Relaxed structures from a DFT study of the reaction Mo(CO)6 → Mo(CO)5* + CO (neutral ligand's displacement) on α-cristobalite SiO2(101) with 4.9 single silanols per nm²

They can include metastable forms and reference structures, such as a clean host or a free molecule. Learned potentials proposed many of the starting structures, and made any amorphous part.

A slab (C5H16MoO69Si32), relaxed in r2SCAN+rVV10 with the first 40 atoms held:
123
Lattice="12.8567 0 0 -2.0524 12.6918 0 0 0 27.5" pbc="T T F"
H 7.08 2.814 6
H 3.353 5.987 6
H -0.375 9.16 6
H 8.755 12.333 6
H 1.73 0.184 6.474
H 10.859 3.357 6.474
H 7.132 6.53 6.474
H 3.405 9.703 6.474
O 5.86 1.102 7.332
O 2.133 4.275 7.332
O 11.262 7.448 7.332
O 7.535 10.621 7.332
Si 6.589 2.542 7.355
Si 2.862 5.715 7.355
Si -0.866 8.888 7.355
Si 8.264 12.061 7.355
Si 2.254 0.294 7.843
O 9.266 0.518 7.774
Si 11.383 3.467 7.843
O 5.539 3.691 7.774
Si 7.656 6.64 7.843
O 1.812 6.864 7.774
Si 3.929 9.813 7.843
O 10.942 10.037 7.774
O 0 2.816 7.898
O 9.129 5.989 7.898
O 5.402 9.162 7.898
O 1.675 12.335 7.898
Si 5.232 0.017 8.345
O 2.383 1.84 8.29
Si 1.505 3.19 8.345
O 11.512 5.013 8.29
Si 10.634 6.363 8.345
O 7.785 8.186 8.29
Si 6.907 9.536 8.345
O 4.058 11.358 8.29
O 7.806 2.577 8.414
O 4.078 5.75 8.414
O 0.351 8.923 8.414
O 9.48 12.096 8.414
Si 9.1 1.717 8.85
O 10.407 2.668 8.865
Si 5.38 4.893 8.85
O 6.68 5.851 8.862
Si 1.649 8.061 8.85
O 2.949 9.022 8.865
Si 10.782 11.242 8.853
O -0.772 12.195 8.863
O 5.233 0.672 9.82
O 1.548 3.82 9.829
O 10.638 7.002 9.828
O 6.937 10.179 9.824
O 8.853 1.124 10.331
O 5.206 4.321 10.349
O 1.452 7.456 10.335
O 10.621 10.696 10.367
O 0.046 2.2 11.237
O 5.455 8.529 11.221
Si 4.586 0.462 11.277
Si 0.877 3.59 11.274
O 9.228 5.348 11.294
Si 10.003 6.77 11.293
Si 6.262 9.931 11.263
O 1.759 11.726 11.281
O 3.577 1.663 11.636
O -0.118 4.821 11.588
O 9.004 7.99 11.647
O 5.246 11.143 11.595
Si 9.383 1.319 11.847
Si 5.704 4.551 11.874
Si 1.947 7.67 11.862
Si 11.073 10.926 11.906
O 10.852 0.669 11.987
O 7.16 3.911 12.123
O 3.422 7.069 12.096
O 9.53 2.882 12.212
O 5.831 6.12 12.233
O 2.06 9.251 12.179
O -0.314 10.307 12.186
Si 12.354 1.15 12.34
Si 1.249 10.626 12.345
O -1.67 12.487 12.309
O 5.772 0.473 12.374
O 2.019 3.582 12.418
Si 8.711 4.265 12.393
O 11.187 6.793 12.392
Si 4.962 7.472 12.354
O 7.407 9.929 12.402
Si 5.017 12.272 12.733
O 8.362 0.542 12.842
Si 3.381 2.792 12.791
O 4.636 3.812 12.833
Si -0.362 5.918 12.757
O 0.909 6.922 12.849
Si 8.761 9.127 12.78
O 10.015 10.148 12.843
O 12.463 1.929 13.762
O 5.146 8.16 13.819
O 8.911 4.853 13.888
O 1.575 11.214 13.852
H 2.516 11.412 14.013
O 4.58 11.553 14.136
O 3.198 2.095 14.24
H 9.818 4.92 14.215
O -0.694 5.164 14.158
O 8.452 8.487 14.237
H -0.358 4.265 14.261
H 5.997 8.025 14.254
H 4.986 10.707 14.357
H 12.566 1.387 14.554
H 9.175 8.058 14.703
H 3.87 2.235 14.91
O -1.303 8.332 15.039
C -0.559 9.174 15.28
C -0.977 11.92 15.702
O -1.919 12.586 15.697
Mo 0.621 10.711 15.913
C 2.197 9.429 16.299
O 3.037 8.709 16.584
C 1.642 12.338 16.627
O 4.204 0.588 17.034
C -0.036 10.333 17.718
O -0.421 10.108 18.78

A slab (C5H16MoO69Si32), relaxed in r2SCAN+rVV10 with the first 40 atoms held:
123
Lattice="12.8567 0 0 -2.0524 12.6918 0 0 0 27.5" pbc="T T F"
H 7.08 2.814 6
H 3.353 5.987 6
H -0.375 9.16 6
H 8.755 12.333 6
H 1.73 0.184 6.474
H 10.859 3.357 6.474
H 7.132 6.53 6.474
H 3.405 9.703 6.474
O 5.86 1.102 7.332
O 2.133 4.275 7.332
O 11.262 7.448 7.332
O 7.535 10.621 7.332
Si 6.589 2.542 7.355
Si 2.862 5.715 7.355
Si -0.866 8.888 7.355
Si 8.264 12.061 7.355
Si 2.254 0.294 7.843
O 9.266 0.518 7.774
Si 11.383 3.467 7.843
O 5.539 3.691 7.774
Si 7.656 6.64 7.843
O 1.812 6.864 7.774
Si 3.929 9.813 7.843
O 10.942 10.037 7.774
O 0 2.816 7.898
O 9.129 5.989 7.898
O 5.402 9.162 7.898
O 1.675 12.335 7.898
Si 5.232 0.017 8.345
O 2.383 1.84 8.29
Si 1.505 3.19 8.345
O 11.512 5.013 8.29
Si 10.634 6.363 8.345
O 7.785 8.186 8.29
Si 6.907 9.536 8.345
O 4.058 11.358 8.29
O 7.806 2.577 8.414
O 4.078 5.75 8.414
O 0.351 8.923 8.414
O 9.48 12.096 8.414
Si 9.1 1.717 8.85
O 10.407 2.668 8.866
Si 5.38 4.893 8.85
O 6.679 5.851 8.862
Si 1.649 8.061 8.85
O 2.949 9.022 8.865
Si 10.782 11.242 8.854
O -0.772 12.195 8.863
O 5.234 0.67 9.82
O 1.549 3.818 9.829
O 10.639 7.001 9.828
O 6.938 10.178 9.824
O 8.854 1.123 10.33
O 5.207 4.32 10.349
O 1.453 7.455 10.335
O 10.622 10.694 10.367
O 0.049 2.196 11.238
O 5.458 8.525 11.221
Si 4.588 0.459 11.277
Si 0.879 3.587 11.275
O 9.231 5.344 11.293
Si 10.005 6.766 11.293
Si 6.264 9.927 11.263
O 1.761 11.722 11.28
O 3.578 1.658 11.638
O -0.117 4.816 11.589
O 9.005 7.985 11.649
O 5.247 11.139 11.596
Si 9.385 1.316 11.846
Si 5.706 4.548 11.874
Si 1.949 7.666 11.861
Si 11.074 10.922 11.906
O 10.854 0.666 11.985
O 7.162 3.908 12.122
O 3.424 7.065 12.095
O 9.533 2.878 12.213
O 5.833 6.117 12.234
O 2.062 9.247 12.18
O -0.311 10.303 12.186
Si 12.356 1.146 12.34
Si 1.251 10.622 12.345
O -1.669 12.482 12.31
O 5.774 0.469 12.375
O 2.022 3.578 12.418
Si 8.714 4.262 12.392
O 11.188 6.789 12.393
Si 4.964 7.469 12.353
O 7.41 9.926 12.402
Si 5.019 12.268 12.733
O 8.364 0.538 12.841
Si 3.383 2.789 12.792
O 4.638 3.808 12.833
Si -0.36 5.913 12.757
O 0.911 6.918 12.848
Si 8.763 9.123 12.78
O 10.018 10.143 12.842
O 12.464 1.924 13.762
O 5.149 8.156 13.818
O 8.915 4.851 13.887
O 1.577 11.21 13.852
H 2.519 11.406 14.013
O 4.583 11.55 14.137
O 3.2 2.091 14.241
H 9.821 4.914 14.213
O -0.691 5.16 14.158
O 8.452 8.484 14.237
H -0.356 4.261 14.26
H 6.001 8.025 14.251
H 4.988 10.703 14.357
H 12.565 1.381 14.554
H 9.171 8.045 14.701
H 3.869 2.232 14.913
O -1.294 8.323 15.04
C -0.551 9.165 15.284
C -0.978 11.91 15.695
O -1.924 12.572 15.691
Mo 0.624 10.708 15.914
C 2.206 9.435 16.306
O 3.048 8.722 16.6
C 1.637 12.343 16.623
O 4.193 0.598 17.023
C -0.033 10.337 17.719
O -0.42 10.119 18.782
